Relaxed crystal structures

Ga4AsP3 (Amm2), relaxed in r2SCAN+rVV10:
{"group": "Amm2", "cell": {"a": 3.88, "b": 7.761, "c": 10.978}, "sites": [["Ga", "2a", 0, 0, 0], ["Ga", "2a", 0, 0, 0.4951], ["Ga", "4e", 0.5, 0.2453, 0.2433], ["As", "2b", 0.5, 0, 0.8702], ["P", "2b", 0.5, 0, 0.3704], ["P", "4d", 0, 0.2498, 0.6204]]}

Al4AsP3 (Amm2), relaxed in r2SCAN+rVV10:
{"group": "Amm2", "cell": {"a": 3.901, "b": 7.804, "c": 11.036}, "sites": [["Al", "2a", 0, 0, 0], ["Al", "2a", 0, 0, 0.4953], ["Al", "4e", 0.5, 0.2454, 0.2436], ["As", "2b", 0.5, 0, 0.8703], ["P", "2b", 0.5, 0, 0.3708], ["P", "4d", 0, 0.2495, 0.6206]]}

Ga4SbP3 (Amm2), relaxed in r2SCAN+rVV10:
{"group": "Amm2", "cell": {"a": 3.959, "b": 7.935, "c": 11.229}, "sites": [["Ga", "2a", 0, 0, 0.0168], ["Ga", "2a", 0, 0, 0.5], ["Ga", "4e", 0.5, 0.2366, 0.2454], ["Sb", "2b", 0.5, 0, 0.8766], ["P", "2b", 0.5, 0, 0.3756], ["P", "4d", 0, 0.2497, 0.6269]]}

Ga4SbP3 (I-42m), relaxed in r2SCAN+rVV10:
{"group": "I-42m", "cell": {"a": 5.603, "c": 11.175}, "sites": [["Sb", "2a", 0, 0, 0], ["P", "2b", 0, 0, 0.5], ["P", "4d", 0, 0.5, 0.25], ["Ga", "8i", 0.2678, 0.2678, 0.1314]]}

In4SbP3 (Amm2), relaxed in r2SCAN+rVV10:
{"group": "Amm2", "cell": {"a": 4.269, "b": 8.559, "c": 12.104}, "sites": [["In", "2a", 0, 0, 0.016], ["In", "2a", 0, 0, 0.5], ["In", "4e", 0.5, 0.237, 0.2456], ["Sb", "2b", 0.5, 0, 0.8758], ["P", "2b", 0.5, 0, 0.3762], ["P", "4d", 0, 0.2481, 0.6267]]}

Al4SbP3 (Amm2), relaxed in r2SCAN+rVV10:
{"group": "Amm2", "cell": {"a": 3.983, "b": 7.984, "c": 11.287}, "sites": [["Al", "2a", 0, 0, 0.0168], ["Al", "2a", 0, 0, 0.4991], ["Al", "4e", 0.5, 0.2354, 0.2441], ["Sb", "2b", 0.5, 0, 0.875], ["P", "2b", 0.5, 0, 0.3755], ["P", "4d", 0, 0.2483, 0.6261]]}
